Crystal record: LiBaCaCuO4 (Pmmm)

This crystal was derived from LiSr2CuO4 (P4/mmm; itself a constructed crystal) by replacing Sr by Ca, then making a 1 + 1 superlattice of Ca and Ba (100) planes ({110} on the underlying tetragonal axes).

Method
We optimised the atoms and lattice with plane-wave HSE06 in VASP, keeping the symmetry. We then ran RPA@r2SCAN (VASP) on the result. For comparison we relaxed it with r2SCAN (VASP) and the machine-learned potential SevenNet-l3i5.

Computing times, on virtual CPUs of a shared Intel Xeon server
Method | k-points | One run
HSE06 (VASP) | 5×3×3 | not given
r2SCAN (VASP) | 8×4×4 | not given
SCAN (GPAW) | 8×4×4 | 7.9 min on 8 CPUs
HSEsol (VASP) | 4×3×3 | not given
RPA@r2SCAN (VASP) | n/a | not given
SevenNet-l3i5 | n/a | under 1 s on 1 CPU
PBEsol+DMFT (w2dynamics) | 10×6×6 | not given
One run is the wall time to compute the 8-atom cell from scratch, at fixed geometry with those k-points, plus any analysis of its bands, orbitals and charges, which differs between methods. Semilocal runs correct the energies, forces and stresses of HSE06 (VASP) for a coarse k-mesh, and a single run's time leaves them out. The RPA's time for a cell covers about twenty starts of its program, on the primitive cell and several k-meshes, which count as one run. DMFT's k-points and times are for primitive cells, which can have fewer atoms, and one run covers its bands and all the iterations of its loop.

The RPA's numerical error is about 5 meV per atom in a crystal with a clear gap and 15 in one without, or at times three times that, so it doesn't resolve smaller differences. The HSE06 k-mesh is coarse, which can put its gap about 0.05 eV off.

Structure
Orthorhombic, Pmmm (No. 47), with a = 3.430 Å, b = 5.478 Å, c = 5.661 Å
Li 1a (0, 0, 0)
O 4u (0, 0.252, 0.276)
Cu 1g (0, 1/2, 1/2)
Ba 1f (1/2, 1/2, 0)
Ca 1d (1/2, 0, 1/2)

Ba has 8 O at 2.69 Å; Li has 4 O at 2.08 Å; Ca has 8 O at 2.54 Å.

Stability
At 0 K, SevenNet-l3i5 finds no imaginary vibration in a supercell of 16 atoms.

Properties
Band gap (eV): HSE06 gives 1.87, r2SCAN gives 0.60
Formation energy (eV/atom): HSE06 gives −1.910, r2SCAN gives −2.118, RPA@r2SCAN gives −2.081, SevenNet-l3i5 gives −1.874
Volume per atom (Å³): HSE06 gives 13.30, r2SCAN gives 13.35, SevenNet-l3i5 gives 13.80
Bulk modulus (GPa): SevenNet-l3i5 gives 81
Harmonic-mean hole mass (m_e): r2SCAN gives 1.03

In HSE06 the gap is indirect. In Quantum ESPRESSO, PBEsol gives a band gap of 0.38 eV (while in VASP it gives 0.30 eV). Dynamical mean-field theory (PBEsol+DMFT in w2dynamics; U = 9.4 eV and J = 0.98 eV on Cu d; a static U of 8 eV on O p) describes the paramagnet at 600 K. Such results depend on U and J, and a gap is typically 0.6 eV off. The paramagnet is an insulator, whose states are 5% Cu d just below the gap and 32% just above. It has a gap of about 1.6 eV and no large unscreened d moment.